Relaxed point defects in Bi2WO6 (Pca21)

Each is one defect in a periodic cell, named by the atoms that it adds and removes. Nearby atoms may have rearranged, and its site needn't be the most stable one. Unless it was free, the lattice is the bulk crystal's, which may come from another functional.

One O vacancy (Bi32O95W16, charge +2), loosely relaxed in r2SCAN:
143
Lattice="0 0 -10.9997 10.9602 0 -5.4998 0 -16.569 0" pbc="T T T"
W 10.918 -4.126 -16.397
O 10.559 -2.371 -15.958
O 9.627 -8.196 -15.093
O 9.516 -16.566 -14.994
O 9.783 -12.754 -14.926
O 9.725 -4.513 -14.632
Bi 8.378 -9.541 -13.882
Bi 8.092 -15.29 -13.785
Bi 5.678 -7.005 -13.792
Bi 10.836 -1.249 -13.762
W 5.507 -12.419 -13.64
W 8.249 -4.148 -13.631
O 5.022 -10.635 -13.281
O 7.841 -5.943 -13.254
O 5.903 -14.186 -13.18
O 10.541 -10.667 -13.231
O 8.622 -2.378 -13.207
O 4.083 -8.271 -12.304
O 6.873 -8.313 -12.3
O 9.693 -8.258 -12.296
O 9.653 -16.558 -12.239
O 9.406 -12.768 -12.165
O 3.937 -12.74 -12.164
O 6.656 -3.836 -12.184
O 4.168 0.002 -12.236
O 6.911 0.001 -12.246
O 6.755 -12.055 -11.884
O 3.998 -4.531 -11.89
O 9.498 -4.486 -11.893
Bi 5.385 -9.566 -11.113
Bi 2.617 -7.026 -11.137
Bi 8.155 -7.015 -11.085
Bi 0.108 -15.304 -11.032
Bi 5.585 -15.306 -11.031
Bi 10.656 -9.701 -11.021
Bi 2.845 -1.268 -11.02
Bi 8.334 -1.256 -11.02
W 8.194 -12.459 -10.886
W 2.716 -12.442 -10.887
W 5.451 -4.158 -10.892
W 10.945 -4.12 -10.884
O 0.378 -5.97 -10.554
O 2.343 -14.209 -10.465
O 7.807 -14.212 -10.474
O 3.182 -10.635 -10.495
O 8.723 -10.629 -10.541
O 5.95 -5.939 -10.514
O 5.046 -2.397 -10.448
O 10.542 -2.348 -10.444
O 4.196 -8.305 -9.558
O 6.943 -8.269 -9.558
O 9.519 -16.558 -9.491
O 1.433 -8.254 -9.454
O 9.672 -8.334 -9.539
O 1.299 -0.003 -9.486
O 4.039 -0.002 -9.492
O 6.78 -0.013 -9.494
O 4.308 -12.751 -9.423
O 9.765 -12.764 -9.418
O 1.528 -3.908 -9.407
O 7.029 -3.798 -9.441
O 1.499 -12.095 -9.13
O 6.975 -12.062 -9.147
O 4.2 -4.558 -9.137
O 9.704 -4.485 -9.144
Bi 2.914 -9.639 -8.453
Bi 0.055 -6.847 -8.538
Bi 5.62 -6.957 -8.417
Bi 2.618 -15.309 -8.274
Bi 8.095 -15.32 -8.26
Bi 8.296 -9.544 -8.3
Bi 5.345 -1.287 -8.291
Bi 10.827 -1.276 -8.291
W 8.236 -4.136 -8.158
W 0.03 -12.441 -8.14
W 5.51 -12.415 -8.14
W 2.749 -4.189 -8.118
O 5.017 -10.609 -7.8
O 10.528 -10.643 -7.768
O 7.76 -5.919 -7.808
O 0.4 -14.22 -7.704
O 5.896 -14.179 -7.699
O 3.149 -2.401 -7.74
O 8.611 -2.358 -7.714
O 2.274 -5.949 -7.635
O 6.696 -8.284 -6.821
O 9.457 -8.281 -6.809
O 4.167 -0.006 -6.751
O 9.635 -16.557 -6.744
O 3.946 -12.732 -6.665
O 9.402 -12.743 -6.663
O 3.79 -8.283 -6.7
O 1.191 -3.767 -6.661
O 6.678 -3.826 -6.669
O 1.431 -0.015 -6.745
O 6.904 -0.002 -6.739
O 1.268 -12.117 -6.382
O 6.743 -12.031 -6.401
O 4.006 -4.468 -6.381
O 9.474 -4.468 -6.406
Bi 10.797 -9.553 -5.649
Bi 5.274 -9.55 -5.614
Bi 8.03 -7.008 -5.621
Bi 0.126 -15.296 -5.531
Bi 5.582 -15.303 -5.526
Bi 2.86 -1.28 -5.538
Bi 8.319 -1.258 -5.531
W 2.723 -12.442 -5.38
W 8.186 -12.409 -5.385
Bi 2.884 -6.811 -5.362
W 5.471 -4.129 -5.382
O 2.355 -14.227 -4.958
O 7.79 -14.18 -4.959
O 3.174 -10.667 -4.97
O 8.673 -10.625 -5.007
O 0.503 -5.886 -5.006
O 5.838 -5.938 -5.005
O 5.095 -2.357 -4.95
O 1.502 -8.22 -4.219
O 6.909 -8.303 -4.057
O 6.777 -16.564 -3.996
O 4.197 -8.216 -4.018
O 1.304 -0.021 -3.998
O 4.04 -0.003 -3.993
O 4.315 -12.781 -3.924
O 1.554 -3.765 -3.902
O 7.053 -3.85 -3.932
O 1.475 -12.114 -3.633
O 6.973 -12.062 -3.63
O 4.211 -4.46 -3.642
Bi 2.88 -9.552 -2.872
Bi 0.167 -6.988 -2.932
Bi 2.609 -15.309 -2.787
Bi 5.358 -1.261 -2.771
W 0.013 -12.436 -2.631
W 2.762 -4.126 -2.626
O 2.309 -5.935 -2.307
O 0.396 -14.21 -2.188
O 3.166 -2.368 -2.164
O 1.305 -8.298 -1.344
O 1.199 -3.837 -1.156
O 1.423 -0.011 -1.238
O 1.268 -12.083 -0.889

One Bi vacancy (Bi31O96W16, charge -3), loosely relaxed in r2SCAN:
143
Lattice="0 0 -10.9997 10.9602 0 -5.4998 0 -16.569 0" pbc="T T T"
W 10.943 -4.136 -16.387
O 10.554 -2.352 -15.979
O 9.663 -8.286 -15.053
O 9.747 -12.758 -14.937
O 9.429 -0.067 -14.898
O 9.717 -4.453 -14.633
Bi 8.366 -9.581 -13.858
Bi 8.13 -15.301 -13.78
Bi 10.861 -1.232 -13.801
W 5.508 -12.412 -13.648
W 8.24 -4.152 -13.632
O 5.061 -10.613 -13.288
O 10.551 -10.633 -13.31
O 7.806 -5.949 -13.286
O 5.868 -14.177 -13.197
O 8.582 -2.403 -13.136
O 4.043 -8.278 -12.298
O 6.779 -8.314 -12.294
O 9.521 -8.281 -12.305
O 6.938 -16.555 -12.216
O 4.205 -16.544 -12.186
O 9.652 -16.529 -12.209
O 3.927 -12.706 -12.204
O 9.395 -12.693 -12.197
O 6.635 -3.879 -12.191
O 6.717 -12.056 -11.886
O 3.973 -4.505 -11.866
O 9.491 -4.536 -11.896
Bi 5.332 -9.583 -11.104
Bi 10.814 -9.574 -11.101
Bi 2.613 -7.02 -11.093
Bi 8.075 -7.033 -11.09
Bi 5.628 -15.297 -10.98
Bi 2.78 -1.212 -10.981
Bi 8.375 -1.236 -10.983
W 2.706 -12.46 -10.908
W 8.189 -12.402 -10.897
W 5.444 -4.16 -10.88
W 10.932 -4.144 -10.887
O 7.839 -14.171 -10.491
O 3.126 -10.64 -10.534
O 8.616 -10.586 -10.544
O 5.891 -5.956 -10.509
O 0.446 -5.909 -10.504
O 10.538 -2.385 -10.494
O 2.503 -14.208 -10.441
O 5.13 -2.394 -10.425
O 9.663 -8.275 -9.556
O 4.112 -16.518 -9.479
O 9.56 -16.505 -9.494
O 4.349 -12.674 -9.453
O 9.756 -12.65 -9.463
O 1.448 -8.288 -9.539
O 4.179 -8.293 -9.549
O 6.919 -8.307 -9.543
O 7.059 -3.876 -9.454
O 6.834 -16.567 -9.44
O 1.564 -3.788 -9.421
O 1.437 -0.16 -9.412
O 1.476 -12.132 -9.172
O 7.002 -12.077 -9.122
O 4.226 -4.491 -9.122
O 9.724 -4.503 -9.134
Bi 2.872 -9.581 -8.364
Bi 2.553 -15.295 -8.336
Bi 8.38 -9.583 -8.35
Bi 0.128 -7.027 -8.337
Bi 5.618 -7.031 -8.339
Bi 8.184 -15.335 -8.153
W 0.008 -12.441 -8.169
Bi 5.364 -1.228 -8.242
W 5.52 -12.403 -8.134
W 8.246 -4.167 -8.147
W 2.762 -4.14 -8.126
Bi 10.862 -1.17 -8.122
O 5.069 -10.607 -7.771
O 7.801 -5.959 -7.755
O 2.301 -5.929 -7.775
O 0.376 -14.192 -7.682
O 5.851 -14.17 -7.674
O 10.535 -10.606 -7.748
O 3.166 -2.382 -7.669
O 8.569 -2.416 -7.699
O 1.291 -8.299 -6.797
O 4.035 -8.282 -6.804
O 6.782 -8.304 -6.789
O 9.523 -8.275 -6.795
O 9.528 -0.004 -6.822
O 1.393 -16.553 -6.689
O 4.141 -16.558 -6.708
O 6.852 -16.531 -6.701
O 9.399 -12.756 -6.715
O 3.922 -12.696 -6.687
O 6.636 -3.862 -6.688
O 1.193 -3.83 -6.671
O 1.258 -12.058 -6.425
O 6.748 -12.05 -6.391
O 3.984 -4.518 -6.375
O 9.496 -4.501 -6.393
Bi 5.336 -9.574 -5.599
Bi 10.829 -9.591 -5.631
Bi 2.601 -7.018 -5.597
Bi 8.088 -7.024 -5.59
Bi 0.101 -15.278 -5.458
Bi 5.544 -15.269 -5.493
Bi 2.809 -1.228 -5.488
Bi 8.374 -1.208 -5.505
W 2.701 -12.401 -5.4
W 8.215 -12.44 -5.409
W 5.447 -4.161 -5.381
O 2.337 -14.152 -4.951
O 7.758 -14.188 -4.978
O 3.172 -10.602 -5.03
O 8.667 -10.645 -5.031
O 0.45 -5.937 -4.999
O 5.918 -5.946 -5.008
O 5.065 -2.397 -4.928
O 1.436 -8.304 -4.051
O 1.285 -16.553 -3.996
O 6.73 -16.521 -3.971
O 4.316 -12.71 -3.954
O 4.176 -8.269 -4.048
O 6.922 -8.308 -4.043
O 1.568 -3.809 -3.93
O 7.047 -3.829 -3.934
O 3.998 0.002 -3.944
O 1.473 -11.986 -3.68
O 6.983 -12.074 -3.632
O 4.226 -4.546 -3.636
Bi 2.87 -9.575 -2.859
Bi 0.137 -7.009 -2.85
Bi 5.616 -7.024 -2.842
W 0.03 -12.438 -2.672
Bi 5.337 -1.239 -2.746
Bi 2.531 -15.329 -2.633
W 2.77 -4.152 -2.641
O 0.415 -14.199 -2.479
O 2.296 -5.938 -2.256
O 3.223 -2.409 -2.229
O 1.507 -0.189 -1.379
O 1.304 -8.294 -1.298
O 1.196 -3.8 -1.173
O 1.245 -12.165 -0.935

One Bi vacancy (Bi31O96W16, charge -2, atomic moments summing to 0.9 μB), loosely relaxed in r2SCAN:
143
Lattice="0 0 -10.9997 10.9602 0 -5.4998 0 -16.569 0" pbc="T T T"
W 10.941 -4.129 -16.386
O 10.547 -2.345 -15.976
O 9.664 -8.29 -15.056
O 9.749 -12.773 -14.932
O 9.423 -0.062 -14.906
O 9.719 -4.445 -14.624
Bi 8.364 -9.582 -13.859
Bi 8.12 -15.293 -13.792
Bi 10.857 -1.238 -13.821
W 5.509 -12.417 -13.648
W 8.241 -4.146 -13.627
O 5.055 -10.623 -13.286
O 10.551 -10.647 -13.307
O 7.804 -5.938 -13.28
O 5.872 -14.183 -13.192
O 8.585 -2.393 -13.122
O 4.042 -8.28 -12.301
O 6.778 -8.313 -12.296
O 9.522 -8.287 -12.306
O 6.921 -16.558 -12.222
O 4.174 -16.525 -12.197
O 9.646 -16.528 -12.208
O 3.919 -12.724 -12.211
O 9.392 -12.712 -12.192
O 6.635 -3.866 -12.185
O 6.718 -12.061 -11.882
O 3.973 -4.502 -11.862
O 9.496 -4.519 -11.884
Bi 5.332 -9.585 -11.104
Bi 10.822 -9.572 -11.098
Bi 2.615 -7.02 -11.092
Bi 8.078 -7.038 -11.089
Bi 5.621 -15.284 -10.99
Bi 2.802 -1.228 -10.974
Bi 8.354 -1.237 -11.002
W 2.704 -12.469 -10.909
W 8.189 -12.404 -10.893
W 5.444 -4.158 -10.877
W 10.938 -4.14 -10.875
O 7.827 -14.174 -10.47
O 3.125 -10.651 -10.534
O 8.627 -10.597 -10.54
O 0.451 -5.899 -10.501
O 5.896 -5.947 -10.502
O 2.503 -14.22 -10.443
O 5.116 -2.386 -10.424
O 10.539 -2.376 -10.436
O 4.177 -8.294 -9.552
O 9.665 -8.276 -9.557
O 4.112 -16.528 -9.487
O 9.546 -16.49 -9.494
O 4.354 -12.683 -9.456
O 9.764 -12.67 -9.461
O 1.447 -8.285 -9.541
O 6.919 -8.31 -9.544
O 6.829 -16.562 -9.446
O 7.061 -3.856 -9.445
O 1.568 -3.77 -9.421
O 1.445 -0.169 -9.427
O 1.476 -12.15 -9.166
O 7.003 -12.072 -9.118
O 4.224 -4.486 -9.118
O 9.723 -4.509 -9.13
Bi 2.867 -9.58 -8.365
Bi 2.559 -15.294 -8.347
Bi 8.381 -9.583 -8.347
Bi 0.123 -7.027 -8.339
Bi 5.616 -7.037 -8.338
Bi 8.144 -15.307 -8.168
W 0.008 -12.448 -8.164
Bi 5.37 -1.235 -8.248
Bi 10.809 -1.136 -8.154
W 5.521 -12.401 -8.135
W 8.25 -4.169 -8.145
W 2.761 -4.135 -8.125
O 5.062 -10.616 -7.765
O 10.54 -10.619 -7.75
O 2.29 -5.911 -7.764
O 7.799 -5.95 -7.754
O 0.377 -14.207 -7.668
O 5.866 -14.177 -7.682
O 3.17 -2.37 -7.667
O 8.627 -2.403 -7.714
O 9.527 -16.56 -6.829
O 1.294 -8.295 -6.798
O 4.037 -8.285 -6.806
O 6.786 -8.305 -6.79
O 9.528 -8.277 -6.797
O 1.395 -16.559 -6.694
O 4.151 -16.56 -6.715
O 6.862 -16.528 -6.706
O 9.4 -12.77 -6.716
O 3.925 -12.719 -6.686
O 1.19 -3.799 -6.662
O 6.656 -3.83 -6.683
O 1.262 -12.073 -6.417
O 6.751 -12.057 -6.389
O 3.997 -4.505 -6.377
O 9.493 -4.496 -6.388
Bi 5.342 -9.573 -5.597
Bi 10.833 -9.593 -5.629
Bi 2.61 -7.022 -5.593
Bi 8.094 -7.028 -5.588
Bi 0.101 -15.271 -5.494
Bi 5.549 -15.26 -5.503
Bi 2.822 -1.247 -5.521
Bi 8.364 -1.209 -5.496
W 2.708 -12.41 -5.397
W 8.219 -12.446 -5.41
W 5.458 -4.149 -5.382
O 7.756 -14.196 -4.977
O 8.677 -10.655 -5.029
O 3.178 -10.618 -5.03
O 0.464 -5.92 -4.995
O 5.928 -5.929 -5.008
O 2.342 -14.171 -4.937
O 5.063 -2.383 -4.928
O 1.439 -8.3 -4.052
O 4.177 -8.272 -4.05
O 6.721 -16.525 -3.978
O 4.32 -12.729 -3.954
O 6.923 -8.305 -4.044
O 1.257 -0.007 -4.002
O 3.979 -16.558 -3.947
O 1.572 -3.791 -3.923
O 7.051 -3.81 -3.927
O 1.481 -12.005 -3.673
O 6.984 -12.079 -3.631
O 4.229 -4.531 -3.635
Bi 2.87 -9.573 -2.854
Bi 0.139 -7.015 -2.842
Bi 5.617 -7.025 -2.841
Bi 2.511 -15.35 -2.666
W 0.036 -12.446 -2.668
Bi 5.331 -1.239 -2.75
W 2.776 -4.146 -2.638
O 0.431 -14.213 -2.47
O 2.293 -5.926 -2.256
O 3.224 -2.401 -2.213
O 1.479 -0.224 -1.398
O 1.307 -8.294 -1.299
O 1.187 -3.784 -1.177
O 1.241 -12.175 -0.929

One W vacancy (Bi32O96W15, charge -6), loosely relaxed in r2SCAN:
143
Lattice="0 0 -10.9997 10.9602 0 -5.4998 0 -16.569 0" pbc="T T T"
O 10.53 -1.985 -16.228
O 9.6 -8.237 -15.067
O 9.525 -16.535 -14.979
O 9.795 -12.767 -14.944
O 9.713 -4.561 -14.457
Bi 10.867 -1.593 -14.19
Bi 8.297 -9.465 -13.824
Bi 8.156 -15.36 -13.737
W 5.511 -12.438 -13.648
W 8.23 -4.133 -13.611
O 5.057 -10.665 -13.3
O 10.543 -10.657 -13.283
O 5.867 -14.196 -13.162
O 7.698 -5.898 -13.191
O 8.644 -2.331 -13.249
O 4.041 -8.285 -12.334
O 6.759 -8.263 -12.294
O 9.448 -8.285 -12.265
O 9.641 -16.553 -12.214
O 3.906 -12.751 -12.2
O 9.413 -12.748 -12.18
O 4.205 -0.018 -12.243
O 6.945 -0.02 -12.209
O 6.716 -3.727 -12.115
O 6.752 -12.065 -11.909
O 4.094 -4.423 -11.84
O 9.421 -4.419 -11.763
Bi 2.876 -1.468 -11.186
Bi 5.308 -9.515 -11.076
Bi 10.83 -9.498 -11.125
Bi 8.07 -6.979 -11.073
Bi 2.473 -6.885 -11.108
Bi 0.138 -15.391 -10.987
Bi 5.589 -15.376 -10.999
Bi 8.402 -1.298 -11.042
W 2.706 -12.436 -10.898
W 8.194 -12.429 -10.893
W 5.565 -4.115 -10.783
W 10.924 -4.13 -10.814
O 0.408 -6.28 -10.731
O 2.337 -14.218 -10.474
O 7.805 -14.196 -10.479
O 3.161 -10.667 -10.526
O 8.649 -10.661 -10.486
O 5.887 -5.97 -10.545
O 5.032 -2.334 -10.41
O 10.587 -2.34 -10.375
O 1.448 -8.349 -9.558
O 6.901 -8.316 -9.572
O 4.301 -12.765 -9.453
O 4.187 -8.315 -9.524
O 9.654 -8.254 -9.529
O 1.356 -0.084 -9.503
O 4.081 -0.042 -9.452
O 6.821 -0.045 -9.503
O 9.544 -0.006 -9.475
O 9.788 -12.789 -9.439
O 6.953 -3.848 -9.369
O 1.679 -3.56 -9.324
O 1.494 -12.112 -9.136
O 6.964 -12.094 -9.148
O 4.263 -4.489 -9.06
O 9.751 -4.435 -8.997
Bi 0.095 -6.735 -8.694
Bi 5.611 -6.966 -8.377
Bi 2.658 -15.415 -8.254
Bi 8.111 -15.343 -8.251
Bi 2.823 -9.512 -8.305
Bi 8.347 -9.534 -8.341
Bi 5.408 -1.325 -8.252
W 5.494 -12.43 -8.151
Bi 10.815 -1.312 -8.21
W 0.024 -12.437 -8.139
W 2.791 -4.113 -8.086
O 7.711 -6.043 -7.929
W 8.285 -4.168 -7.937
O 10.522 -10.663 -7.786
O 2.264 -5.909 -7.839
O 8.53 -2.276 -7.761
O 0.387 -14.217 -7.703
O 5.877 -14.199 -7.716
O 5.062 -10.667 -7.748
O 3.28 -2.375 -7.531
O 6.912 -16.554 -6.772
O 9.611 -16.495 -6.79
O 1.323 -8.322 -6.79
O 4.027 -8.251 -6.784
O 6.766 -8.29 -6.821
O 9.532 -8.255 -6.831
O 3.915 -12.782 -6.696
O 9.414 -12.763 -6.691
O 6.452 -3.859 -6.689
O 1.508 -0.021 -6.692
O 4.199 -0.008 -6.71
O 1.127 -3.823 -6.649
O 1.259 -12.108 -6.392
O 6.75 -12.1 -6.403
O 8.948 -4.514 -6.331
O 3.85 -4.552 -6.233
Bi 8.073 -6.859 -5.709
Bi 0.121 -15.378 -5.555
Bi 5.358 -9.485 -5.567
Bi 10.818 -9.486 -5.551
Bi 2.545 -6.996 -5.611
Bi 8.461 -1.415 -5.572
Bi 5.65 -15.33 -5.5
Bi 2.892 -1.302 -5.485
W 2.724 -12.44 -5.393
W 8.207 -12.43 -5.398
W 5.336 -4.169 -5.274
O 7.846 -14.202 -4.968
O 3.184 -10.673 -5.037
O 8.654 -10.653 -5.026
O 5.948 -5.951 -5.029
O 0.378 -5.925 -4.965
O 5.092 -2.314 -4.96
O 2.36 -14.211 -4.925
O 4.131 -8.236 -4.07
O 4.083 -16.541 -3.986
O 6.794 -16.53 -3.973
O 4.32 -12.779 -3.952
O 1.408 -8.28 -4.037
O 6.871 -8.252 -4.031
O 7.077 -3.814 -3.955
O 1.613 -3.84 -3.95
O 1.304 -0.038 -3.943
O 1.492 -12.096 -3.641
O 6.979 -12.114 -3.647
O 4.358 -4.452 -3.559
Bi 2.629 -15.336 -2.768
Bi 2.853 -9.514 -2.811
Bi 0.119 -6.993 -2.786
Bi 5.556 -6.943 -2.834
Bi 5.392 -1.34 -2.813
W 0.024 -12.436 -2.644
W 2.672 -4.1 -2.496
O 2.374 -5.965 -2.298
O 3.347 -2.244 -2.349
O 0.426 -14.204 -2.187
O 1.342 -8.351 -1.35
O 1.441 -0.052 -1.259
O 1.555 -3.574 -1.24
O 1.245 -12.079 -0.892

One interstitial O atom (Bi32O97W16, charge -2), loosely relaxed in r2SCAN:
145
Lattice="0 0 -10.9997 10.9602 0 -5.4998 0 -16.569 0" pbc="T T T"
W 10.938 -4.156 -16.366
O 10.532 -2.378 -15.947
O 9.641 -8.311 -15.03
O 9.499 -0.002 -14.985
O 9.612 -12.753 -14.815
O 9.682 -4.497 -14.644
Bi 8.099 -15.27 -13.799
Bi 8.335 -9.608 -13.809
Bi 10.843 -1.245 -13.783
W 5.52 -12.422 -13.648
W 8.236 -4.149 -13.625
W 10.837 -12.441 -13.532
O 7.773 -5.926 -13.259
O 5.894 -14.188 -13.171
O 5.025 -10.67 -13.23
O 10.468 -10.608 -13.221
O 8.643 -2.378 -13.186
O 6.913 -16.567 -12.27
O 4.172 -16.537 -12.256
O 9.649 -16.545 -12.261
O 7.131 -12.012 -12.346
O 4.043 -8.29 -12.293
O 6.788 -8.314 -12.303
O 9.505 -8.299 -12.285
O 3.893 -12.777 -12.092
O 6.693 -3.809 -12.135
O 9.546 -12.78 -12.009
O 4.024 -4.486 -11.903
O 9.508 -4.511 -11.903
Bi 5.339 -9.603 -11.058
Bi 10.795 -9.62 -11.088
Bi 2.607 -7.057 -11.078
Bi 8.082 -7.045 -11.068
Bi 0.125 -15.26 -11.047
Bi 5.625 -15.247 -11.04
Bi 2.857 -1.232 -11.044
Bi 8.339 -1.244 -11.043
W 10.941 -4.156 -10.872
W 5.458 -4.142 -10.873
W 2.712 -12.451 -10.791
W 8.048 -12.407 -10.806
O 2.221 -14.258 -10.46
O 7.881 -14.281 -10.542
O 3.168 -10.638 -10.49
O 8.593 -10.622 -10.512
O 0.433 -5.937 -10.485
O 5.909 -5.92 -10.495
O 10.543 -2.377 -10.454
O 6.007 -12.378 -10.352
O 5.064 -2.362 -10.449
O 9.523 -16.56 -9.507
O 4.034 -16.539 -9.505
O 9.923 -12.774 -9.452
O 1.445 -8.353 -9.517
O 4.163 -8.296 -9.541
O 6.905 -8.305 -9.544
O 9.651 -8.296 -9.54
O 1.29 0.001 -9.498
O 6.794 -0.014 -9.52
O 1.528 -3.811 -9.385
O 7.017 -3.802 -9.393
O 3.958 -12.843 -9.221
O 1.298 -12.072 -9.126
O 4.201 -4.479 -9.145
O 9.682 -4.498 -9.149
O 7.581 -12.249 -8.787
W 5.677 -12.45 -8.468
Bi 8.091 -15.237 -8.352
Bi 2.892 -9.651 -8.364
Bi 2.6 -15.207 -8.329
Bi 8.344 -9.628 -8.335
Bi 0.128 -7.07 -8.326
Bi 5.599 -7.048 -8.323
Bi 5.346 -1.237 -8.297
Bi 10.845 -1.237 -8.295
O 5.235 -10.695 -8.064
W 2.756 -4.148 -8.118
W 8.238 -4.15 -8.124
O 5.874 -14.242 -7.919
O 10.514 -10.642 -7.771
O 2.308 -5.934 -7.75
O 0.421 -14.236 -7.714
O 7.778 -5.925 -7.749
O 3.148 -2.368 -7.692
O 8.643 -2.377 -7.687
O 9.66 -16.563 -6.757
O 4.183 -16.549 -6.752
O 6.919 -16.544 -6.776
O 1.291 -8.343 -6.777
O 4.057 -8.34 -6.801
O 6.775 -8.295 -6.784
O 9.525 -8.294 -6.78
O 1.428 -16.555 -6.75
O 9.439 -12.78 -6.665
O 4.006 -12.716 -6.587
O 1.215 -3.818 -6.634
O 6.693 -3.804 -6.638
O 6.737 -12.181 -6.502
O 1.301 -12.05 -6.385
O 4.024 -4.495 -6.404
O 9.508 -4.507 -6.404
Bi 5.612 -15.253 -5.597
Bi 0.106 -15.22 -5.582
Bi 5.37 -9.575 -5.558
Bi 10.809 -9.617 -5.585
Bi 2.599 -7.069 -5.591
Bi 8.097 -7.042 -5.58
Bi 8.342 -1.244 -5.562
Bi 2.843 -1.218 -5.547
W 2.755 -12.416 -5.379
W 8.158 -12.447 -5.449
W 5.458 -4.14 -5.373
O 8.614 -10.661 -5.08
O 2.296 -14.204 -4.97
O 7.811 -14.239 -4.989
O 3.203 -10.626 -4.971
O 0.452 -5.934 -4.997
O 5.917 -5.915 -4.99
O 5.063 -2.364 -4.951
O 6.889 -8.327 -4.061
O 1.302 -16.551 -3.997
O 4.047 -16.513 -4.021
O 6.754 -16.527 -4.018
O 1.449 -8.315 -4.023
O 4.204 -8.324 -4.044
O 6.787 -12.071 -3.866
O 1.526 -3.808 -3.887
O 7.018 -3.795 -3.895
O 4.21 -12.808 -3.831
O 1.567 -12.068 -3.556
O 4.199 -4.478 -3.646
Bi 2.6 -15.246 -2.813
Bi 2.862 -9.609 -2.836
Bi 0.119 -7.057 -2.824
Bi 5.605 -7.041 -2.821
Bi 5.346 -1.22 -2.802
W 0.07 -12.425 -2.613
W 2.754 -4.145 -2.621
O 0.44 -14.223 -2.178
O 2.31 -5.926 -2.247
O 3.146 -2.363 -2.196
O 1.29 -8.325 -1.273
O 1.432 -16.556 -1.247
O 1.215 -3.818 -1.127
O 1.24 -12.083 -0.823

One interstitial O atom (Bi32O97W16, charge -1, atomic moments summing to 0.9 μB), loosely relaxed in r2SCAN:
145
Lattice="0 0 -10.9997 10.9602 0 -5.4998 0 -16.569 0" pbc="T T T"
W 10.938 -4.152 -16.38
O 10.536 -2.372 -15.964
O 9.649 -8.304 -15.036
O 9.506 -0.009 -14.999
O 9.598 -12.765 -14.784
O 9.677 -4.486 -14.663
Bi 8.091 -15.291 -13.816
Bi 8.328 -9.58 -13.823
Bi 10.839 -1.259 -13.796
W 5.5 -12.443 -13.646
W 10.916 -12.429 -13.603
W 8.235 -4.144 -13.635
O 7.779 -5.92 -13.265
O 5.899 -14.218 -13.21
O 5.045 -10.68 -13.225
O 10.478 -10.644 -13.215
O 8.639 -2.37 -13.197
O 4.167 -16.563 -12.267
O 9.655 -16.559 -12.263
O 7.084 -12.071 -12.262
O 4.038 -8.283 -12.299
O 6.792 -8.296 -12.307
O 9.512 -8.293 -12.292
O 6.91 -0.01 -12.267
O 6.698 -3.807 -12.141
O 4.047 -12.792 -12.017
O 9.6 -12.79 -11.962
O 4.029 -4.493 -11.921
O 9.513 -4.5 -11.92
Bi 0.127 -15.278 -11.053
Bi 5.602 -15.29 -11.055
Bi 5.347 -9.577 -11.062
Bi 10.814 -9.583 -11.082
Bi 2.608 -7.039 -11.082
Bi 8.087 -7.029 -11.078
Bi 2.853 -1.261 -11.058
Bi 8.343 -1.259 -11.054
W 8.179 -12.429 -10.883
W 10.941 -4.15 -10.882
W 5.457 -4.145 -10.884
W 2.756 -12.452 -10.811
O 2.252 -14.248 -10.484
O 7.78 -14.221 -10.506
O 3.211 -10.657 -10.473
O 8.597 -10.633 -10.494
O 0.43 -5.931 -10.497
O 5.914 -5.921 -10.503
O 5.058 -2.366 -10.46
O 10.54 -2.37 -10.464
O 5.943 -12.19 -10.092
O 4.034 -16.559 -9.517
O 9.515 -16.552 -9.514
O 1.441 -8.327 -9.53
O 4.167 -8.284 -9.536
O 6.909 -8.297 -9.543
O 9.656 -8.289 -9.548
O 1.292 -0.01 -9.512
O 6.781 -0.01 -9.521
O 9.83 -12.805 -9.391
O 1.522 -3.807 -9.393
O 7.007 -3.799 -9.398
O 1.289 -12.05 -9.242
O 4.194 -4.483 -9.163
O 9.676 -4.49 -9.165
O 3.878 -12.848 -9.108
O 7.429 -12.187 -8.786
Bi 8.069 -15.26 -8.329
Bi 2.615 -15.244 -8.337
W 5.529 -12.446 -8.265
Bi 2.882 -9.603 -8.341
Bi 8.341 -9.602 -8.341
Bi 0.126 -7.045 -8.333
Bi 5.603 -7.029 -8.324
Bi 5.345 -1.259 -8.307
Bi 10.827 -1.248 -8.302
W 2.754 -4.149 -8.131
W 8.236 -4.146 -8.135
O 5.863 -14.249 -7.843
O 5.14 -10.671 -7.844
O 10.522 -10.655 -7.766
O 2.303 -5.929 -7.759
O 7.78 -5.923 -7.762
O 0.422 -14.215 -7.734
O 3.155 -2.368 -7.704
O 8.642 -2.37 -7.705
O 4.182 -16.564 -6.762
O 6.918 -16.562 -6.776
O 9.656 -16.562 -6.764
O 1.294 -8.32 -6.782
O 4.047 -8.311 -6.796
O 6.774 -8.289 -6.788
O 9.532 -8.28 -6.782
O 1.431 -0.003 -6.762
O 9.472 -12.779 -6.622
O 1.223 -3.81 -6.639
O 6.7 -3.802 -6.643
O 4.079 -12.754 -6.544
O 6.751 -12.178 -6.465
O 1.374 -12.069 -6.486
O 4.03 -4.496 -6.422
O 9.51 -4.5 -6.421
Bi 0.129 -15.265 -5.574
Bi 5.605 -15.281 -5.584
Bi 5.361 -9.581 -5.584
Bi 10.814 -9.594 -5.591
Bi 2.605 -7.047 -5.583
Bi 8.094 -7.031 -5.584
Bi 8.345 -1.256 -5.563
Bi 2.855 -1.249 -5.561
W 8.176 -12.453 -5.414
W 2.761 -12.429 -5.39
W 5.459 -4.143 -5.385
O 8.621 -10.666 -5.053
O 2.306 -14.213 -4.99
O 7.816 -14.25 -4.984
O 3.202 -10.641 -4.995
O 0.445 -5.927 -5.005
O 5.917 -5.916 -5.001
O 5.059 -2.364 -4.963
O 6.907 -8.303 -4.051
O 1.298 -16.564 -4.008
O 6.765 -16.561 -4.021
O 4.043 -16.544 -4.024
O 1.444 -8.307 -4.032
O 4.192 -8.305 -4.044
O 1.521 -3.802 -3.894
O 7.008 -3.792 -3.899
O 4.171 -12.804 -3.806
O 6.799 -12.097 -3.832
O 1.493 -12.078 -3.662
O 4.194 -4.479 -3.664
Bi 2.608 -15.279 -2.813
Bi 2.868 -9.586 -2.838
Bi 0.118 -7.042 -2.827
Bi 5.603 -7.028 -2.83
Bi 5.345 -1.251 -2.811
W 0.06 -12.433 -2.623
W 2.752 -4.147 -2.634
O 2.305 -5.926 -2.262
O 0.455 -14.218 -2.184
O 3.151 -2.366 -2.205
O 1.297 -8.314 -1.285
O 1.432 -0.002 -1.26
O 1.222 -3.816 -1.135
O 1.362 -12.08 -0.923
